Relaxed structures from a DFT study of the reaction N-MoCl4* + NH3 → N-MoCl3(NH2)* + HCl (co-reactant's ligand exchange; following N-H* + MoCl5 → N-MoCl4* + HCl; the grafted Mo is bonded to one N of the surface; one surface proton has also moved) on β-Si3N4(0001) with 6.0 NH2 and 6.0 NH per nm²

They can include metastable forms and reference structures, such as a clean host or a free molecule. Learned potentials proposed many of the starting structures, and made any amorphous part.

A slab (Cl3H46MoN70Si45, net moment 1 μB), relaxed in r2SCAN+rVV10 with the first 60 atoms held:
165
Lattice="13.1581 0 0 -6.5791 11.3953 0 0 0 25" pbc="T T F"
H 10.907 0.976 6
H 6.859 1.361 6
H 1.971 1.461 6
H 4.328 4.775 6
H 0.28 5.159 6
H 8.55 5.26 6
H -2.251 8.573 6
H 6.859 8.958 6
H 1.971 9.058 6
H 4.546 1.866 6.36
H -0.657 2.727 6.36
H 9.268 3.005 6.359
H -2.033 5.664 6.36
H 5.922 6.525 6.36
H 2.69 6.803 6.359
H 4.546 9.463 6.36
H -0.657 10.323 6.36
H -3.89 10.602 6.359
N 8.772 0 7.197
Si 10.487 0.212 7.197
Si 7.731 1.378 7.197
Si 1.52 2.207 7.197
N -0.203 2.392 7.197
N 4.609 2.426 7.197
N 8.752 2.779 7.197
N 2.193 3.798 7.197
Si 3.908 4.011 7.197
Si 1.152 5.177 7.197
Si 8.099 6.006 7.197
N -1.97 6.225 7.197
N 6.376 6.19 7.197
N 2.173 6.577 7.197
N -4.386 7.597 7.197
Si -2.672 7.809 7.197
Si 7.731 8.975 7.197
Si 1.52 9.804 7.197
N -0.203 9.989 7.197
N 4.609 10.023 7.197
N -4.406 10.375 7.197
N 4.386 0 8.649
N 10.985 1.02 8.649
N 1.97 1.372 8.649
N 6.782 1.406 8.649
Si 5.059 1.591 8.649
Si -1.152 2.42 8.649
Si 9.251 3.586 8.649
N -2.193 3.798 8.649
N 4.406 4.818 8.649
N 0.203 5.205 8.649
N 8.549 5.171 8.649
Si -1.52 5.39 8.649
Si 5.427 6.218 8.649
Si 2.672 7.384 8.649
N 4.386 7.597 8.649
N -2.173 8.617 8.649
N 1.97 8.969 8.649
N 6.782 9.003 8.649
Si 5.059 9.188 8.649
Si -1.152 10.017 8.649
Si -3.908 11.183 8.649
N 8.774 -0.001 10.124
Si 10.495 0.197 10.105
Si 7.737 1.384 10.101
Si 1.507 2.207 10.106
N -0.221 2.397 10.1
N 4.614 2.411 10.094
N 8.756 2.792 10.091
N 2.19 3.8 10.124
Si 3.915 3.998 10.105
Si 1.166 5.191 10.097
Si 8.086 6.01 10.098
N -1.974 6.209 10.105
N 6.363 6.188 10.096
N 2.18 6.592 10.096
N -4.384 7.6 10.126
Si -2.67 7.807 10.1
Si 7.736 8.99 10.102
Si 1.511 9.804 10.104
N -0.216 9.986 10.091
N 4.622 10.009 10.097
N -4.393 10.386 10.096
N 8.564 5.188 11.549
Si -1.495 5.337 11.51
N 4.387 0 11.647
N 10.991 0.996 11.559
N 1.948 1.374 11.557
N 6.795 1.412 11.551
Si 5.076 1.59 11.56
Si -1.158 2.39 11.567
Si 9.233 3.591 11.553
N 4.413 4.798 11.552
N 0.21 5.233 11.558
Si 5.412 6.2 11.557
Si 2.671 7.403 11.56
N 4.39 7.595 11.648
N -2.147 8.593 11.559
N 1.956 8.973 11.555
N 6.799 9.007 11.556
Si 5.079 9.182 11.562
Si -1.149 10.02 11.556
Si -3.912 11.201 11.559
N 10.958 3.785 11.651
N -0.152 2.42 12.942
N 4.578 2.458 12.94
N 8.745 2.716 12.93
N 6.421 6.196 12.936
N 2.169 6.524 12.932
N -0.147 10.019 12.934
N 4.581 10.049 12.946
N -4.399 10.304 12.929
Si 10.482 0.221 13.032
Si 7.72 1.349 13.021
Si 1.544 2.2 13.035
Si 3.914 4.031 13.034
Si 1.18 5.145 13.005
Si 8.103 5.995 13.016
N -1.995 6.219 13.015
Si -2.71 7.909 13.031
Si 7.72 8.952 13.024
Si 1.549 9.796 13.032
N 2.205 3.789 13.132
N -4.375 7.58 13.151
N 2.199 11.39 13.167
H -2.656 5.609 13.549
H 4.184 1.832 13.642
H 9.507 2.663 13.607
H -1.167 6.22 13.638
H 4.172 9.416 13.635
H -0.48 10.701 13.618
H -0.55 2.947 13.715
H 2.891 6.522 13.653
H 6.06 6.823 13.653
H -3.714 10.362 13.678
N 10.882 1.13 14.437
N 6.728 1.27 14.424
N 2.104 1.394 14.441
N 4.309 4.932 14.434
N 0.194 5.195 14.422
N 8.755 5.17 14.364
N -2.185 8.701 14.439
N 6.753 8.855 14.439
N 2.116 8.983 14.432
H 8.5 4.211 14.539
H -1.211 8.97 14.483
H 6.07 2.013 14.605
H 6.083 9.587 14.622
H 1.737 0.479 14.655
H 11.834 1.355 14.682
H 5.274 5.097 14.672
H 1.76 8.069 14.675
H 8.96 5.674 15.216
H 10.343 0.908 15.261
H 7.183 0.964 15.272
H 2.12 1.986 15.267
H 3.746 4.732 15.254
H -2.458 8.25 15.305
H 7.234 8.57 15.28
H 2.146 9.552 15.268
Mo 0.024 5.09 16.157
N -0.845 3.384 16.621
Cl -2.124 6.032 16.601
Cl 2.006 3.954 16.795
H -1.823 3.347 16.87
H -0.317 2.617 17.014
Cl 0.96 7.054 17.073

A slab (Cl3H46MoN70Si45, net moment 1 μB), relaxed in r2SCAN+rVV10 with the first 60 atoms held:
165
Lattice="13.1581 0 0 -6.5791 11.3953 0 0 0 25" pbc="T T F"
H 10.907 0.976 6
H 6.859 1.361 6
H 1.971 1.461 6
H 4.328 4.775 6
H 0.28 5.159 6
H 8.55 5.26 6
H -2.251 8.573 6
H 6.859 8.958 6
H 1.971 9.058 6
H 4.546 1.866 6.36
H -0.657 2.727 6.36
H 9.268 3.005 6.359
H -2.033 5.664 6.36
H 5.922 6.525 6.36
H 2.69 6.803 6.359
H 4.546 9.463 6.36
H -0.657 10.323 6.36
H -3.89 10.602 6.359
N 8.772 0 7.197
Si 10.487 0.212 7.197
Si 7.731 1.378 7.197
Si 1.52 2.207 7.197
N -0.203 2.392 7.197
N 4.609 2.426 7.197
N 8.752 2.779 7.197
N 2.193 3.798 7.197
Si 3.908 4.011 7.197
Si 1.152 5.177 7.197
Si 8.099 6.006 7.197
N -1.97 6.225 7.197
N 6.376 6.19 7.197
N 2.173 6.577 7.197
N -4.386 7.597 7.197
Si -2.672 7.809 7.197
Si 7.731 8.975 7.197
Si 1.52 9.804 7.197
N -0.203 9.989 7.197
N 4.609 10.023 7.197
N -4.406 10.375 7.197
N 4.386 0 8.649
N 10.985 1.02 8.649
N 1.97 1.372 8.649
N 6.782 1.406 8.649
Si 5.059 1.591 8.649
Si -1.152 2.42 8.649
Si 9.251 3.586 8.649
N -2.193 3.798 8.649
N 4.406 4.818 8.649
N 0.203 5.205 8.649
N 8.549 5.171 8.649
Si -1.52 5.39 8.649
Si 5.427 6.218 8.649
Si 2.672 7.384 8.649
N 4.386 7.597 8.649
N -2.173 8.617 8.649
N 1.97 8.969 8.649
N 6.782 9.003 8.649
Si 5.059 9.188 8.649
Si -1.152 10.017 8.649
Si -3.908 11.183 8.649
N 8.773 0 10.12
Si 10.493 0.197 10.103
Si 7.735 1.385 10.102
Si 1.507 2.207 10.107
N -0.221 2.397 10.1
N 4.613 2.412 10.094
N 8.754 2.793 10.091
N 2.189 3.8 10.125
Si 3.914 3.998 10.106
Si 1.166 5.191 10.098
Si 8.086 6.01 10.099
N -1.975 6.209 10.103
N 6.364 6.185 10.098
N 2.181 6.592 10.095
N -4.383 7.6 10.126
Si -2.67 7.807 10.1
Si 7.737 8.991 10.102
Si 1.51 9.805 10.102
N -0.217 9.988 10.092
N 4.621 10.008 10.094
N -4.393 10.388 10.097
Si -1.497 5.336 11.508
N 4.387 0.002 11.646
N 10.988 0.994 11.556
N 1.946 1.377 11.561
N 6.793 1.42 11.553
Si 5.074 1.594 11.562
Si -1.162 2.388 11.565
Si 9.233 3.59 11.554
N 10.957 3.784 11.644
N 4.412 4.795 11.557
N 0.21 5.236 11.56
N 8.564 5.188 11.553
Si 5.413 6.196 11.56
Si 2.674 7.406 11.558
N 4.394 7.592 11.643
N -2.149 8.594 11.559
N 1.955 8.973 11.55
N 6.801 9.007 11.556
Si 5.081 9.179 11.557
Si -1.15 10.021 11.556
Si -3.912 11.205 11.561
N -0.158 2.426 12.94
N 4.57 2.458 12.942
N 8.745 2.727 12.939
N 6.42 6.189 12.945
N 2.181 6.528 12.932
N -0.151 10.018 12.936
N 4.577 10.042 12.936
N -4.395 10.305 12.93
Si 10.479 0.211 13.026
Si 7.72 1.356 13.022
Si 1.536 2.206 13.04
Si 3.904 4.03 13.039
Si 1.18 5.16 13.009
Si 8.104 5.997 13.016
N -2.005 6.212 13.004
Si -2.707 7.899 13.028
Si 7.721 8.955 13.024
Si 1.549 9.801 13.025
N 2.195 3.795 13.137
N 8.773 0 13.151
N -4.377 7.581 13.151
H -2.668 5.606 13.54
H 4.179 1.831 13.645
H 9.513 2.666 13.61
H -1.168 6.189 13.63
H 4.166 9.412 13.626
H -0.477 10.705 13.618
H -0.587 2.889 13.737
H 2.904 6.524 13.652
H 6.061 6.824 13.656
H -3.723 10.378 13.69
N 10.887 1.092 14.43
N 6.727 1.27 14.424
N 4.292 4.924 14.447
N 8.782 5.197 14.382
N 0.171 5.312 14.407
N 6.747 8.863 14.435
N 2.136 8.997 14.418
N 2.087 1.4 14.451
N -2.169 8.66 14.452
H -1.197 8.942 14.466
H 6.07 2.013 14.608
H 8.54 4.238 14.58
H 6.069 9.593 14.598
H 1.704 0.49 14.658
H 11.835 1.289 14.707
H 5.254 5.092 14.693
H 1.791 8.082 14.671
H 10.303 0.97 15.243
H 8.891 5.742 15.226
H 7.188 0.968 15.271
H 2.065 1.99 15.279
H 3.723 4.723 15.263
H -2.375 8.122 15.289
H 7.234 8.619 15.286
H 2.183 9.569 15.25
Mo 0.039 5.212 16.145
Cl -1.297 3.292 16.496
N -1.606 6.194 16.694
Cl 1.893 3.933 16.895
Cl 1.167 7.12 16.95
H -2.368 5.639 17.064
H -1.472 7.03 17.251

A slab (Cl3H46MoN70Si45, net moment 1 μB), relaxed in r2SCAN+rVV10 with the first 60 atoms held:
165
Lattice="13.1581 0 0 -6.5791 11.3953 0 0 0 25" pbc="T T F"
H 10.907 0.976 6
H 6.859 1.361 6
H 1.971 1.461 6
H 4.328 4.775 6
H 0.28 5.159 6
H 8.55 5.26 6
H -2.251 8.573 6
H 6.859 8.958 6
H 1.971 9.058 6
H 4.546 1.866 6.36
H -0.657 2.727 6.36
H 9.268 3.005 6.359
H -2.033 5.664 6.36
H 5.922 6.525 6.36
H 2.69 6.803 6.359
H 4.546 9.463 6.36
H -0.657 10.323 6.36
H -3.89 10.602 6.359
N 8.772 0 7.197
Si 10.487 0.212 7.197
Si 7.731 1.378 7.197
Si 1.52 2.207 7.197
N -0.203 2.392 7.197
N 4.609 2.426 7.197
N 8.752 2.779 7.197
N 2.193 3.798 7.197
Si 3.908 4.011 7.197
Si 1.152 5.177 7.197
Si 8.099 6.006 7.197
N -1.97 6.225 7.197
N 6.376 6.19 7.197
N 2.173 6.577 7.197
N -4.386 7.597 7.197
Si -2.672 7.809 7.197
Si 7.731 8.975 7.197
Si 1.52 9.804 7.197
N -0.203 9.989 7.197
N 4.609 10.023 7.197
N -4.406 10.375 7.197
N 4.386 0 8.649
N 10.985 1.02 8.649
N 1.97 1.372 8.649
N 6.782 1.406 8.649
Si 5.059 1.591 8.649
Si -1.152 2.42 8.649
Si 9.251 3.586 8.649
N -2.193 3.798 8.649
N 4.406 4.818 8.649
N 0.203 5.205 8.649
N 8.549 5.171 8.649
Si -1.52 5.39 8.649
Si 5.427 6.218 8.649
Si 2.672 7.384 8.649
N 4.386 7.597 8.649
N -2.173 8.617 8.649
N 1.97 8.969 8.649
N 6.782 9.003 8.649
Si 5.059 9.188 8.649
Si -1.152 10.017 8.649
Si -3.908 11.183 8.649
N 8.774 0 10.12
Si 10.494 0.198 10.104
Si 7.736 1.385 10.102
Si 1.508 2.207 10.105
N -0.219 2.397 10.099
N 4.614 2.411 10.095
N 8.754 2.792 10.09
N 2.19 3.8 10.125
Si 3.914 3.998 10.106
Si 1.166 5.191 10.097
Si 8.085 6.009 10.098
N -1.974 6.209 10.102
N 6.362 6.187 10.098
N 2.18 6.592 10.096
N -4.384 7.6 10.126
Si -2.67 7.807 10.101
Si 7.737 8.99 10.102
Si 1.51 9.806 10.102
N -0.217 9.985 10.093
N 4.622 10.009 10.096
N -4.392 10.385 10.096
Si -1.498 5.335 11.507
N 1.961 8.977 11.549
N 10.99 0.997 11.556
N 1.955 1.374 11.555
N 6.795 1.414 11.552
Si 5.077 1.591 11.562
Si -1.16 2.389 11.564
Si 9.231 3.591 11.553
N 10.957 3.783 11.644
N 4.408 4.799 11.556
N 0.21 5.233 11.558
N 8.56 5.188 11.551
Si 5.41 6.2 11.56
Si 2.672 7.407 11.557
N 4.391 7.597 11.648
N -2.148 8.589 11.564
N 6.8 9.008 11.556
Si 5.08 9.185 11.562
Si -1.146 10.014 11.562
Si -3.907 11.2 11.558
N -2.188 11.393 11.651
N -0.149 2.422 12.935
N 4.578 2.461 12.942
N 8.744 2.721 12.932
N 6.415 6.188 12.942
N 2.169 6.531 12.932
N -0.144 10.001 12.941
N 4.586 10.055 12.944
N -4.392 10.3 12.928
Si 10.484 0.225 13.032
Si 7.72 1.352 13.021
Si 1.545 2.201 13.03
Si 3.908 4.03 13.039
Si 1.18 5.154 13.005
Si 8.098 5.994 13.019
N -2.013 6.206 13.004
Si -2.709 7.894 13.033
Si 7.721 8.952 13.024
Si 1.557 9.801 13.025
N 2.199 3.792 13.141
N 8.779 0.001 13.156
N 8.779 7.579 13.152
H -2.686 5.598 13.526
H 4.189 1.836 13.648
H 9.509 2.666 13.606
H -1.186 6.168 13.64
H 4.178 9.423 13.634
H -0.486 10.662 13.639
H -0.565 2.891 13.734
H 2.885 6.546 13.656
H 6.05 6.81 13.661
H -3.702 10.353 13.673
N 10.884 1.131 14.434
N 6.731 1.268 14.426
N 2.111 1.38 14.432
N 8.757 5.18 14.37
N 0.161 5.264 14.403
N 6.751 8.863 14.439
N 2.157 8.994 14.417
N 4.284 4.918 14.453
N -2.187 8.657 14.46
H 1.737 0.454 14.588
H 6.079 2.014 14.613
H 8.53 4.215 14.552
H -1.204 8.876 14.557
H 6.087 9.603 14.615
H 11.834 1.315 14.718
H 5.237 5.073 14.739
H 1.754 8.107 14.682
H 10.308 0.972 15.248
H 3.652 4.796 15.237
H 8.965 5.686 15.219
H 2.189 9.582 15.24
H 7.193 0.961 15.27
H 1.967 1.936 15.268
H -2.526 8.235 15.317
H 7.238 8.596 15.283
Mo 0.094 5.218 16.15
Cl -0.197 2.891 16.573
Cl -2.168 5.55 16.793
Cl 0.462 7.471 16.786
N 1.888 4.917 16.891
H 2.147 4.018 17.276
H 2.399 5.678 17.322
